Relaxed point defects in Cu2CdGeSeS3 (Pmn21)

Each is one defect in a periodic cell, named by the atoms that it adds and removes. Nearby atoms may have rearranged, and its site needn't be the most stable one. Unless it was free, the lattice is the bulk crystal's, which may come from another functional.

One S vacancy (Cd8Cu16Ge8S23Se8, charge -2), relaxed in r2SCAN:
63
Lattice="7.7998 6.5887 -6.4008 7.7998 -6.5887 -6.4008 -7.7998 6.5887 -6.4008" pbc="T T T"
S 7.685 5.368 -16.568
Cu 9.689 4.378 -15.972
Cd 4.022 7.698 -16.01
Cu 5.861 4.173 -15.938
Se 7.824 1.335 -13.702
S 5.666 4.272 -13.662
S 9.912 4.286 -13.677
S 2.108 4.391 -13.704
S 2.109 10.924 -13.66
S 3.994 0.998 -13.532
S 11.738 1.004 -13.405
S 3.903 7.626 -13.442
Cu 2.216 2.266 -13.003
Ge 3.917 5.456 -12.863
Cd 7.806 5.465 -12.782
Cu 2.053 8.811 -12.75
Cu 5.788 2.204 -12.66
Cu 9.885 2.195 -12.727
Cd -0.016 12.019 -12.664
S -1.776 8.715 -10.554
Se 11.684 -1.391 -10.498
S 9.646 2.247 -10.451
Se 4.051 5.348 -10.486
S 1.817 8.852 -10.48
Se 3.812 -1.017 -10.443
Cd 2.939 2.016 -10.417
S -1.694 2.221 -10.445
S 5.985 2.193 -10.416
S 7.761 -1.035 -10.234
S 0.104 5.452 -10.218
S 7.827 5.555 -10.205
Ge 0.279 1.067 -9.681
Ge 7.803 1.161 -9.685
Ge 0.045 7.68 -9.679
Cu 9.602 -2.219 -9.588
Cu 5.8 -2.103 -9.567
Cu 2.053 4.471 -9.553
Cu -1.762 4.298 -9.505
Cu 6.045 4.282 -9.547
Cu 9.679 4.373 -9.543
Cd 3.925 7.783 -9.544
S 5.656 -2.275 -7.286
Se 7.809 1.339 -7.3
S 2.113 4.276 -7.289
S 5.689 4.281 -7.272
Se 7.855 -5.24 -7.222
S 3.84 0.991 -7.208
Se -0.088 1.317 -7.22
S -2.137 4.308 -7.233
Ge 3.875 -1.101 -6.497
Ge 3.907 5.398 -6.466
Cd 7.747 -1.129 -6.377
Cu 2.032 2.13 -6.388
Cu 5.649 2.12 -6.434
Ge -3.913 5.445 -6.393
Cd -0.004 5.449 -6.381
Cu 5.768 -4.345 -6.287
Cu -2.091 2.224 -6.259
Se 3.956 -1.44 -4.128
S 1.801 2.255 -4.075
S -1.776 2.352 -4.005
Cd 3.894 1.014 -3.264
Ge 0.015 1.161 -3.219

One S vacancy (Cd8Cu16Ge8S23Se8, charge -1, atomic moments summing to 0.7 μB), relaxed in r2SCAN:
63
Lattice="7.7998 6.5887 -6.4008 7.7998 -6.5887 -6.4008 -7.7998 6.5887 -6.4008" pbc="T T T"
S 7.753 5.471 -16.579
Cu 9.702 4.384 -15.973
Cd 3.981 7.707 -16.01
Cu 5.92 4.275 -15.942
Se 7.836 1.335 -13.696
S 5.679 4.283 -13.67
S 9.923 4.285 -13.677
S 2.091 4.364 -13.668
S 2.112 10.915 -13.669
S 4.017 0.997 -13.503
S 11.736 1 -13.41
S 3.912 7.616 -13.433
Cu 2.21 2.208 -13.105
Ge 3.916 5.443 -12.874
Cd 7.823 5.467 -12.803
Cu 2.065 8.806 -12.75
Cu 5.819 2.22 -12.664
Cu 9.892 2.195 -12.722
Cd -0.011 12.015 -12.696
Se 11.691 -1.386 -10.486
S 9.606 2.252 -10.454
Se 3.998 5.229 -10.497
S -1.746 8.783 -10.52
S 1.825 8.852 -10.475
Se 3.834 -1.042 -10.45
S -1.697 2.238 -10.448
S 5.957 2.2 -10.417
Cd 2.968 1.835 -10.337
S 7.778 -1.045 -10.223
S 0.055 5.483 -10.226
S 7.811 5.554 -10.227
Ge 0.248 1.149 -9.701
Ge 7.773 1.147 -9.674
Ge 0.048 7.701 -9.667
Cu 9.621 -2.233 -9.554
Cu 5.828 -2.12 -9.562
Cd 3.915 7.701 -9.558
Cu -1.81 4.326 -9.522
Cu 6.049 4.287 -9.536
Cu 9.664 4.372 -9.549
Cu 1.993 4.539 -9.487
Se 7.826 -5.256 -7.257
S 5.656 -2.283 -7.283
Se -0.05 1.331 -7.274
Se 7.806 1.358 -7.297
S 2.111 4.273 -7.254
S 5.691 4.272 -7.262
S 3.859 0.996 -7.208
S -2.136 4.299 -7.239
Ge 3.882 -1.099 -6.504
Ge 3.916 5.399 -6.456
Cd 7.725 -1.105 -6.389
Cu 2.055 2.118 -6.375
Cu 5.659 2.12 -6.395
Ge -3.912 5.427 -6.402
Cd -0.015 5.451 -6.368
Cu 5.763 -4.358 -6.293
Cu -2.066 2.213 -6.273
Se 3.931 -1.405 -4.126
S 1.789 2.254 -4.078
S -1.803 2.326 -4.016
Cd 3.913 1.057 -3.261
Ge 0 1.153 -3.248

One Se vacancy (Cd8Cu16Ge8S24Se7, charge -2), loosely relaxed in r2SCAN:
63
Lattice="7.7998 6.5887 -6.4008 7.7998 -6.5887 -6.4008 -7.7998 6.5887 -6.4008" pbc="T T T"
S 7.8 5.446 -16.749
Cu 5.976 4.348 -15.903
Cu 9.625 4.349 -15.906
Se 7.8 1.333 -13.722
S 2.133 4.312 -13.673
S 2.154 10.891 -13.723
S 5.823 4.458 -13.637
S 9.778 4.46 -13.639
S 3.953 7.611 -13.464
S 3.982 1.016 -13.44
S 11.616 1.016 -13.441
Ge 3.962 5.41 -12.895
Cu 2.122 2.176 -12.774
Cu 5.782 2.338 -12.798
Cu 9.818 2.341 -12.797
Cd -0.001 5.445 -12.793
Cu 2.106 8.79 -12.78
Se 3.9 -1.399 -10.508
Se 11.703 -1.399 -10.508
S -1.788 2.208 -10.529
S 1.785 2.204 -10.527
S 6.018 2.278 -10.491
S 9.582 2.279 -10.491
Se 3.882 5.211 -10.514
S -1.79 8.824 -10.495
S 1.791 8.823 -10.496
S 7.801 -1.021 -10.255
S 7.8 5.566 -10.347
S 0.002 5.508 -10.235
Cd 11.729 1.117 -9.65
Ge 7.8 1.165 -9.682
Ge 0.001 7.7 -9.694
Cd 3.87 1.117 -9.649
Cu -1.824 4.268 -9.56
Cu 1.827 4.263 -9.558
Cu 5.989 4.412 -9.585
Cu 9.613 4.416 -9.587
Cd -3.891 7.667 -9.589
Cd 3.892 7.667 -9.59
Cu 5.966 -2.194 -9.531
Cu 9.637 -2.193 -9.531
Ge -0.002 1.036 -9.431
Se 7.799 -5.242 -7.275
S 5.666 -2.276 -7.274
Se 7.8 1.353 -7.296
S -2.048 4.173 -7.273
S 2.045 4.17 -7.272
S 5.646 4.302 -7.321
S 3.847 1.023 -7.063
Cd 0.001 0.324 -6.589
Ge 3.839 -1.177 -6.495
Ge -3.838 5.387 -6.486
Ge 3.836 5.386 -6.486
Cu 5.675 -4.413 -6.373
Cu 5.694 2.201 -6.378
Cd -0.001 5.445 -6.417
Cd 7.799 5.432 -6.426
Cu -2.03 2.128 -6.23
Cu 2.026 2.125 -6.231
Se 3.92 -1.376 -4.115
S -1.783 2.266 -3.989
S 1.785 2.266 -3.989
Ge 0.002 1.071 -3.222

One Se vacancy (Cd8Cu16Ge8S24Se7, charge -1, atomic moments summing to 0.6 μB), relaxed in r2SCAN:
63
Lattice="7.7998 6.5887 -6.4008 7.7998 -6.5887 -6.4008 -7.7998 6.5887 -6.4008" pbc="T T T"
S 7.8 5.501 -16.69
Cu 5.973 4.358 -15.906
Cu 9.629 4.358 -15.91
Se 7.799 1.341 -13.726
S 2.137 4.282 -13.67
S 2.135 10.917 -13.727
S 5.817 4.457 -13.636
S 9.784 4.459 -13.639
S 3.9 7.597 -13.488
S 3.965 1.019 -13.434
S 11.632 1.02 -13.436
Cd 7.802 6.574 -13.046
Ge 3.944 5.407 -12.889
Cu 5.782 2.326 -12.792
Cu 9.816 2.329 -12.791
Cd -0.001 5.439 -12.799
Cu 2.077 8.82 -12.778
Cd -0.001 12.045 -12.784
Cu 2.091 2.158 -12.731
Se 3.897 -1.395 -10.509
Se 11.706 -1.395 -10.509
S -1.753 2.202 -10.472
S 1.753 2.201 -10.469
S 6.023 2.283 -10.494
S 9.577 2.283 -10.494
Se 3.885 5.216 -10.512
S -1.787 8.842 -10.493
S 1.787 8.841 -10.494
S 7.801 5.575 -10.412
S 7.801 -1.031 -10.247
S -0.001 5.521 -10.242
Cd 3.883 1.119 -9.669
Cd 11.717 1.12 -9.67
Ge 7.8 1.157 -9.685
Ge 0 7.709 -9.694
Cu -1.834 4.29 -9.56
Cu 1.832 4.292 -9.562
Cu 6.002 4.419 -9.595
Cu 9.599 4.421 -9.597
Cd -3.888 7.677 -9.59
Cd 3.889 7.676 -9.591
Cu 5.959 -2.213 -9.532
Cu 9.644 -2.211 -9.532
Ge -0.001 1.055 -9.368
Se 7.8 -5.248 -7.299
S 5.663 -2.307 -7.27
Se 7.801 1.347 -7.301
S -2.068 4.204 -7.278
S 2.068 4.203 -7.278
S 5.664 4.328 -7.326
S 3.9 1.01 -7.085
Ge 3.857 -1.18 -6.489
Ge -3.856 5.4 -6.48
Ge 3.856 5.4 -6.48
Cu 5.725 2.231 -6.376
Cd 0 5.462 -6.411
Cu 5.706 -4.432 -6.333
Cu -2.173 2.151 -6.234
Cu 2.172 2.151 -6.233
Se 3.916 -1.372 -4.112
S -1.775 2.26 -4.034
S 1.775 2.26 -4.033
Ge 0.001 1.076 -3.251

One Cd vacancy (Cd7Cu16Ge8S24Se8, charge -2), relaxed in r2SCAN:
63
Lattice="7.7998 6.5887 -6.4008 7.7998 -6.5887 -6.4008 -7.7998 6.5887 -6.4008" pbc="T T T"
S 7.801 5.559 -16.666
Cd 3.896 7.703 -15.982
Cu 5.97 4.353 -15.948
Cu 9.633 4.354 -15.949
Se 7.804 1.37 -13.727
S 5.704 4.325 -13.674
S 9.9 4.323 -13.676
S 2.11 10.867 -13.686
S 2.05 4.396 -13.643
S 3.877 1.035 -13.457
S 11.733 1.037 -13.454
S 3.91 7.613 -13.437
Ge 3.849 5.405 -12.91
Cu 5.736 2.206 -12.757
Cu 9.872 2.206 -12.756
Cu 2.07 2.311 -12.768
Cd 7.803 5.484 -12.797
Cu 1.955 8.745 -12.794
Se 3.9 -1.364 -10.509
Se 11.704 -1.365 -10.507
S -1.786 2.275 -10.483
S 1.793 2.276 -10.484
S 6.032 2.252 -10.479
S 9.574 2.252 -10.478
Se 3.911 5.223 -10.523
S 1.767 8.848 -10.498
S -1.764 8.85 -10.499
S 0.002 5.564 -10.411
S 7.801 -1.034 -10.276
S 7.801 5.564 -10.237
Ge 0.004 1.154 -9.689
Ge 0.001 7.64 -9.708
Cd 3.91 1.115 -9.582
Ge 7.804 1.128 -9.571
Cu -1.781 4.418 -9.593
Cu 1.783 4.421 -9.594
Cu 5.954 4.361 -9.558
Cu 9.648 4.363 -9.558
Cd 3.883 7.696 -9.625
Cu 5.958 -2.2 -9.49
Cu 9.644 -2.195 -9.489
Se 7.808 -5.224 -7.298
Se 7.802 1.069 -7.251
Se 0.003 1.37 -7.312
S -2.118 4.33 -7.312
S 2.123 4.333 -7.313
S 5.694 4.278 -7.284
S 5.755 -2.197 -7.243
S 3.892 1.025 -7.036
Ge 3.955 -1.185 -6.51
Ge -3.91 5.436 -6.482
Ge 3.915 5.438 -6.48
Cu 5.751 -4.282 -6.368
Cu 5.847 2.156 -6.396
Cd 0.002 5.499 -6.403
Cd 7.802 5.465 -6.429
Cu -2.059 2.23 -6.349
Cu 2.065 2.235 -6.35
Se 3.894 -1.365 -4.12
S -1.779 2.285 -4.075
S 1.785 2.288 -4.074
Ge 0.004 1.159 -3.264
Cd 3.922 1.108 -3.227

One Ge vacancy (Cd8Cu16Ge7S24Se8, charge -4), loosely relaxed in r2SCAN:
63
Lattice="7.7998 6.5887 -6.4008 7.7998 -6.5887 -6.4008 -7.7998 6.5887 -6.4008" pbc="T T T"
S 7.797 5.549 -16.5
Cu 6.026 4.314 -15.978
Cu 9.576 4.329 -15.97
Cd 4.118 7.778 -16.046
Se 7.804 1.329 -13.71
S 5.694 4.322 -13.686
S 9.908 4.326 -13.684
S 2.122 4.362 -13.718
S 2.087 10.953 -13.685
S 3.91 1.043 -13.475
S 11.694 1.043 -13.473
S 3.928 7.633 -13.443
Ge 3.922 5.457 -12.882
Cd 7.799 5.767 -12.923
Cu 2.079 8.827 -12.777
Cu 5.747 2.232 -12.737
Cu 9.858 2.236 -12.737
Cu 2.129 2.29 -12.702
Cd 0.001 5.424 -12.747
Cd 0.002 12.101 -12.494
Se 3.889 -1.355 -10.508
Se 11.714 -1.357 -10.507
S 5.999 2.236 -10.462
S 9.603 2.236 -10.462
S -1.724 2.263 -10.523
S 1.728 2.261 -10.525
Se 3.909 5.242 -10.51
S -1.806 8.797 -10.505
S 1.805 8.806 -10.501
S 7.799 -1.028 -10.291
S 7.801 5.552 -10.296
S 0.002 5.506 -10.204
Ge 7.801 1.148 -9.687
Ge 0.001 7.701 -9.699
Cu 5.947 -2.189 -9.577
Cu 9.652 -2.187 -9.583
Cd 3.684 1.19 -9.646
Cu -1.844 4.263 -9.564
Cu 1.843 4.263 -9.569
Cu 5.97 4.363 -9.556
Cu 9.631 4.364 -9.557
Cd 3.924 7.689 -9.608
Se 0.002 1.455 -7.533
Se 7.808 -5.229 -7.269
S 5.681 -2.236 -7.311
Se 7.801 1.335 -7.304
S -2.143 4.266 -7.281
S 2.146 4.266 -7.283
S 5.716 4.366 -7.284
S 3.875 1.044 -7.043
Ge 3.883 -1.132 -6.48
Ge -3.894 5.446 -6.474
Cd 0.002 5.391 -6.47
Ge 3.896 5.446 -6.473
Cu 5.722 2.24 -6.381
Cu 5.694 -4.319 -6.304
Cu -1.894 2.144 -6.327
Cu 1.898 2.145 -6.328
Se 3.894 -1.347 -4.109
S -1.775 2.273 -4.051
S 1.774 2.272 -4.051
Ge 0 1.121 -3.214
Cd 3.873 1.099 -3.208

One Ge vacancy (Cd8Cu16Ge7S24Se8, charge -3, atomic moments summing to 0.8 μB), loosely relaxed in r2SCAN:
63
Lattice="7.7998 6.5887 -6.4008 7.7998 -6.5887 -6.4008 -7.7998 6.5887 -6.4008" pbc="T T T"
S 7.798 5.528 -16.509
Cu 6.004 4.334 -15.983
Cu 9.597 4.341 -15.976
Cd 4.1 7.776 -16.038
Se 7.803 1.334 -13.707
S 2.124 4.346 -13.709
S 5.695 4.325 -13.676
S 9.908 4.328 -13.674
S 2.083 10.951 -13.678
S 3.911 1.037 -13.468
S 11.693 1.038 -13.467
S 3.922 7.633 -13.44
Ge 3.917 5.456 -12.883
Cd 7.799 5.761 -12.894
Cd 0.004 5.431 -12.76
Cu 2.077 8.828 -12.776
Cu 5.748 2.23 -12.735
Cu 9.857 2.233 -12.735
Cu 2.112 2.267 -12.706
Cd 0.002 12.127 -12.532
Se 11.702 -1.352 -10.507
Se 3.9 -1.348 -10.506
S 5.998 2.238 -10.46
S 9.605 2.237 -10.459
S -1.734 2.274 -10.53
S 1.732 2.27 -10.53
Se 3.912 5.241 -10.507
S -1.793 8.819 -10.498
S 1.792 8.824 -10.497
S 7.799 -1.033 -10.279
S 7.801 5.549 -10.285
S 0.004 5.509 -10.208
Ge 7.801 1.145 -9.685
Ge 0.001 7.702 -9.687
Cu 5.949 -2.198 -9.572
Cu 9.65 -2.197 -9.574
Cd 3.701 1.194 -9.637
Cu -1.857 4.276 -9.575
Cu 1.859 4.273 -9.578
Cu 5.971 4.362 -9.554
Cu 9.629 4.363 -9.554
Cd 3.923 7.695 -9.607
Se 0.002 1.438 -7.548
Se 7.806 -5.218 -7.286
S 5.682 -2.244 -7.306
Se 7.801 1.336 -7.304
S -2.137 4.265 -7.28
S 2.142 4.264 -7.281
S 5.72 4.363 -7.277
S 3.88 1.044 -7.039
Ge 3.889 -1.133 -6.482
Ge -3.894 5.44 -6.476
Cd 0.003 5.4 -6.456
Ge 3.897 5.44 -6.476
Cu 5.726 2.24 -6.378
Cu 5.705 -4.329 -6.309
Cu -1.895 2.129 -6.342
Cu 1.896 2.131 -6.341
Se 3.892 -1.353 -4.106
S -1.775 2.27 -4.061
S 1.778 2.269 -4.06
Ge 0.002 1.122 -3.233
Cd 3.878 1.102 -3.207

One interstitial S atom (Cd8Cu16Ge8S25Se8, charge -2), loosely relaxed in r2SCAN:
65
Lattice="7.7998 6.5887 -6.4008 7.7998 -6.5887 -6.4008 -7.7998 6.5887 -6.4008" pbc="T T T"
Cd 4.038 7.757 -16.023
Cu 5.741 4.226 -15.881
Cu 9.722 4.341 -15.923
S 7.676 5.297 -15.674
S 2.164 10.832 -13.836
Se 7.832 1.425 -13.698
S 2.011 4.202 -13.596
S 5.488 4.24 -13.561
S 10.044 4.278 -13.622
S 3.927 1.042 -13.461
S 3.819 7.554 -13.487
S 11.776 1.068 -13.427
Cd 7.75 5.626 -13.09
Ge 3.766 5.39 -12.812
Cd 0.007 5.481 -12.75
Cu 2.042 8.806 -12.768
Cu 5.748 2.164 -12.694
Cu 9.925 2.198 -12.718
Cu 2.093 2.074 -12.439
S 1.17 0.13 -11.605
Se 3.955 -1.374 -10.489
Se 11.66 -1.326 -10.462
S -1.634 2.197 -10.538
S 6.048 2.245 -10.455
S 9.624 2.251 -10.468
S 7.8 5.556 -10.5
S -1.867 8.809 -10.499
S 1.742 8.882 -10.516
Se 3.943 5.373 -10.442
S 7.846 -1.029 -10.236
S 1.921 2.628 -10.177
S -0.01 5.61 -10.206
Ge 0.206 0.984 -9.763
Ge 7.837 1.137 -9.657
Cu 9.625 4.414 -9.696
Ge -0.041 7.785 -9.667
Cu 6 -2.202 -9.577
Cd 3.857 1.135 -9.629
Cu -1.784 4.276 -9.567
Cu 6.02 4.382 -9.635
Cd 3.885 7.846 -9.576
Cu 9.631 -2.283 -9.472
Cu 1.889 4.705 -9.393
Se 7.795 -5.238 -7.632
S 5.572 4.253 -7.356
S 5.771 -2.275 -7.302
Se 7.784 1.358 -7.291
Se 0.006 1.617 -7.349
S -2.159 4.361 -7.304
S 2.089 4.439 -7.176
S 3.896 0.988 -7.06
Cd 7.68 5.349 -6.715
Ge 3.981 -1.186 -6.463
Cu -2.158 2.204 -6.495
Ge -3.971 5.451 -6.482
Cu 5.899 -4.398 -6.403
Cu 5.708 2.172 -6.358
Cu 2.096 2.263 -6.407
Cd -0.091 5.528 -6.39
Ge 3.896 5.495 -6.43
S -1.875 2.359 -4.26
S 1.765 2.291 -4.17
Se 3.978 -1.387 -4.098
Ge -0.112 1.17 -3.513
Cd 3.786 1.081 -3.196

One interstitial S atom (Cd8Cu16Ge8S25Se8, charge -1, atomic moments summing to 0.8 μB), loosely relaxed in r2SCAN:
65
Lattice="7.7998 6.5887 -6.4008 7.7998 -6.5887 -6.4008 -7.7998 6.5887 -6.4008" pbc="T T T"
Cu 9.677 4.395 -15.991
Cd 4.004 7.755 -16.015
Cu 5.707 4.216 -15.845
S 7.625 5.323 -15.743
S 2.186 10.823 -13.828
Se 7.805 1.418 -13.695
S 10.02 4.306 -13.662
S 2.037 4.212 -13.602
S 5.53 4.233 -13.552
S 3.891 1.017 -13.46
S 3.841 7.556 -13.475
S 11.721 1.069 -13.432
Cd 7.773 5.604 -13.08
Ge 3.806 5.396 -12.807
Cu 2.049 8.799 -12.762
Cu 5.715 2.141 -12.693
Cu 9.881 2.238 -12.732
Cd 0.005 5.48 -12.748
Cu 1.895 2.013 -12.546
S 1.203 0.053 -11.535
Se 3.992 -1.385 -10.479
Se 11.658 -1.316 -10.472
S -1.661 2.217 -10.52
S 6.042 2.26 -10.453
S 9.614 2.259 -10.477
S -1.833 8.821 -10.512
S 1.761 8.889 -10.509
Se 3.964 5.364 -10.442
S 7.813 5.586 -10.449
S 1.875 2.615 -10.27
S 7.85 -1.022 -10.241
S -0.002 5.611 -10.205
Ge 0.157 1.018 -9.748
Ge 7.831 1.144 -9.661
Cu 9.623 4.411 -9.683
Ge -0.022 7.785 -9.664
Cu 6.027 -2.217 -9.561
Cd 3.851 1.143 -9.646
Cu -1.796 4.308 -9.556
Cu 6.035 4.392 -9.605
Cd 3.907 7.839 -9.584
Cu 9.633 -2.255 -9.475
Cu 1.907 4.671 -9.43
Se 7.719 -5.211 -7.571
S 5.752 -2.268 -7.294
Se 7.8 1.351 -7.294
Se 0.018 1.586 -7.337
S -2.137 4.346 -7.292
S 5.59 4.255 -7.334
S 2.109 4.413 -7.206
S 3.895 1.005 -7.076
Cd 7.718 5.351 -6.778
Ge 3.963 -1.164 -6.475
Cu -2.137 2.201 -6.457
Ge -3.942 5.426 -6.469
Cu 5.789 -4.374 -6.364
Cu 5.723 2.158 -6.37
Cu 2.097 2.259 -6.393
Cd -0.055 5.518 -6.393
Ge 3.899 5.493 -6.436
S -1.805 2.333 -4.215
Se 3.966 -1.392 -4.112
S 1.828 2.303 -4.141
Ge -0.019 1.188 -3.483
Cd 3.864 1.065 -3.201

One interstitial Se atom (Cd8Cu16Ge8S24Se9, charge -2), loosely relaxed in r2SCAN:
65
Lattice="7.7998 6.5887 -6.4008 7.7998 -6.5887 -6.4008 -7.7998 6.5887 -6.4008" pbc="T T T"
S 7.632 5.385 -16.568
Cd 3.933 7.642 -15.97
Cu 9.51 4.247 -15.941
Cu 5.793 4.269 -15.846
S 2.086 4.462 -13.767
Se 7.789 1.411 -13.697
S 9.882 4.33 -13.68
S 2.038 10.938 -13.675
S 4.02 0.946 -13.576
S 5.614 4.303 -13.609
S 11.636 1.018 -13.48
S 3.858 7.666 -13.439
Cu 2.295 2.318 -13.073
Ge 3.87 5.508 -12.827
Cu 1.995 8.831 -12.792
Cu 5.72 2.204 -12.681
Cu 9.851 2.237 -12.726
Cd -0.031 5.441 -12.708
Cd 7.75 5.452 -12.694
Cd -0.033 12.175 -12.654
S 2.787 2.618 -10.869
Se 3.83 -1.529 -10.562
Se 0.347 2.382 -10.624
Se 11.641 -1.39 -10.535
S 9.616 2.273 -10.461
S -2.11 2.421 -10.544
Se 3.96 5.509 -10.465
S -1.813 8.845 -10.508
S 1.737 8.797 -10.53
S 6.019 2.275 -10.436
S 7.738 -0.957 -10.311
S -0.032 5.564 -10.166
S 7.756 5.566 -10.164
Ge 7.815 1.202 -9.68
Ge -0.041 7.737 -9.662
Cu 9.552 -2.113 -9.617
Cu -1.991 4.471 -9.572
Cd 3.938 7.932 -9.594
Cu 5.937 -2.098 -9.535
Cd 3.952 0.9 -9.515
Cu 1.922 4.307 -9.545
Cu 5.896 4.386 -9.542
Cu 9.583 4.363 -9.531
Ge 1.049 0.555 -9.215
Se 7.813 -5.143 -7.254
S 5.642 -2.211 -7.297
Se 7.767 1.328 -7.302
S -2.132 4.299 -7.311
S 2.074 4.261 -7.288
S 5.684 4.364 -7.273
Se -0.125 1.276 -7.176
S 3.891 1.072 -6.965
Ge -3.917 5.402 -6.509
Ge 3.856 5.427 -6.5
Cd -0.025 5.494 -6.472
Cu 5.59 -4.309 -6.388
Ge 3.855 -1.112 -6.449
Cu 5.748 2.266 -6.373
Cu 1.939 2.157 -6.327
Cu -2.145 2.258 -6.299
Se 3.768 -1.262 -4.098
S -1.735 2.38 -4.058
S 1.735 2.336 -4.047
Cd 3.847 1.194 -3.282
Ge -0.016 1.168 -3.213

One interstitial Se atom (Cd8Cu16Ge8S24Se9, charge -1, atomic moments summing to 0.8 μB), loosely relaxed in r2SCAN:
65
Lattice="7.7998 6.5887 -6.4008 7.7998 -6.5887 -6.4008 -7.7998 6.5887 -6.4008" pbc="T T T"
S 7.63 5.439 -16.582
Cd 3.951 7.642 -15.966
Cu 9.507 4.298 -15.948
Cu 5.807 4.302 -15.843
S 2.062 4.437 -13.759
Se 7.788 1.398 -13.683
S 9.873 4.333 -13.677
S 2.047 10.918 -13.675
S 5.603 4.294 -13.603
S 3.984 0.955 -13.538
S 11.627 1.017 -13.449
S 3.855 7.64 -13.431
Cu 2.19 2.242 -13.053
Ge 3.849 5.483 -12.833
Cu 2.005 8.815 -12.782
Cu 5.724 2.191 -12.691
Cu 9.837 2.245 -12.715
Cd 7.739 5.45 -12.699
Cd -0.057 5.465 -12.744
Cd -0.028 12.135 -12.678
S 2.809 2.67 -10.909
Se 3.836 -1.492 -10.553
Se 0.404 2.451 -10.604
Se 11.633 -1.392 -10.529
S -2.039 2.396 -10.542
S 1.748 8.831 -10.52
S -1.808 8.862 -10.482
S 6.038 2.274 -10.442
S 9.63 2.261 -10.449
Se 3.963 5.503 -10.447
S 7.738 -0.966 -10.308
S -0.039 5.614 -10.192
S 7.763 5.554 -10.168
Ge 7.825 1.191 -9.673
Cu 1.916 4.371 -9.65
Cu 9.544 -2.131 -9.612
Cu -1.959 4.447 -9.568
Ge -0.027 7.78 -9.647
Cd 3.916 7.939 -9.551
Cu 5.935 -2.113 -9.543
Cd 3.979 0.933 -9.505
Cu 5.901 4.379 -9.534
Cu 9.597 4.354 -9.533
Ge 1.08 0.55 -9.19
Se 7.762 -5.184 -7.304
S 5.629 -2.215 -7.302
Se 7.766 1.344 -7.299
S -2.136 4.297 -7.309
S 2.083 4.266 -7.317
S 5.676 4.348 -7.269
Se -0.124 1.277 -7.189
S 3.89 1.075 -6.958
Ge 3.848 -1.111 -6.451
Ge -3.925 5.392 -6.502
Ge 3.857 5.419 -6.493
Cd -0.019 5.48 -6.466
Cu 5.59 -4.31 -6.379
Cu -2.156 2.249 -6.309
Cu 1.938 2.164 -6.339
Cu 5.745 2.259 -6.343
Se 3.791 -1.285 -4.098
S 1.741 2.322 -4.052
S -1.755 2.36 -4.067
Ge -0.021 1.159 -3.257
Cd 3.857 1.172 -3.266

One interstitial Cd atom (Cd9Cu16Ge8S24Se8, charge +2), loosely relaxed in r2SCAN:
65
Lattice="7.7998 6.5887 -6.4008 7.7998 -6.5887 -6.4008 -7.7998 6.5887 -6.4008" pbc="T T T"
S 7.799 5.508 -16.638
Cu 9.655 4.367 -15.958
Cu 5.934 4.377 -15.949
Se 7.877 1.357 -13.672
S 2.137 4.29 -13.715
S 5.688 4.307 -13.695
S 9.851 4.297 -13.697
S 2.187 10.907 -13.679
S 4.059 0.985 -13.472
S 3.984 7.582 -13.458
S 11.782 1.055 -13.445
Ge 3.905 5.41 -12.872
Cu 2.23 2.068 -12.798
Cu 5.832 2.237 -12.756
Cu 9.938 2.209 -12.762
Cd 7.754 5.467 -12.768
Cd 0.025 11.94 -12.781
Cu 2.251 8.81 -12.709
Cd 0.257 3.67 -12.065
Se 3.913 -1.379 -10.493
Se 11.696 -1.37 -10.519
S -1.715 2.247 -10.457
S 1.862 2.168 -10.452
S 6.059 2.31 -10.513
S 9.636 2.289 -10.513
Se 3.866 5.209 -10.512
S -1.736 8.867 -10.477
S 1.851 8.858 -10.479
S 7.821 -1.01 -10.219
S 7.798 5.542 -10.226
S -0.095 5.593 -10.223
Ge 7.843 1.179 -9.729
Cu 5.99 -2.196 -9.551
Cu 9.638 -2.226 -9.567
Ge 0.045 1.061 -9.615
Cd 4.076 1.054 -9.579
Cd 11.675 1.076 -9.595
Cu 1.791 4.349 -9.626
Cd -3.88 7.71 -9.608
Cd 3.96 7.673 -9.597
Ge 0.069 7.812 -9.619
Cu -1.925 4.314 -9.475
Cu 5.928 4.384 -9.546
Cu 9.639 4.368 -9.541
Se 7.95 1.67 -7.404
Se 7.879 -5.342 -7.328
S 5.653 -2.224 -7.288
Se 0.054 1.35 -7.276
S 5.665 4.32 -7.288
S 2.119 4.357 -7.319
S -2.072 4.269 -7.236
S 3.92 1.019 -7.031
Ge 3.777 -1.176 -6.457
Ge -3.839 5.419 -6.458
Ge 3.902 5.462 -6.477
Cu 2.099 2.265 -6.382
Cd 0.016 5.464 -6.371
Cu 5.857 -4.372 -6.35
Cu -2.01 2.177 -6.306
Cu 5.766 2.213 -6.348
Cd 6.892 -0.27 -6.207
Se 3.886 -1.365 -4.097
S -1.744 2.284 -4.054
S 1.818 2.274 -4.109
Ge 0.042 1.137 -3.319
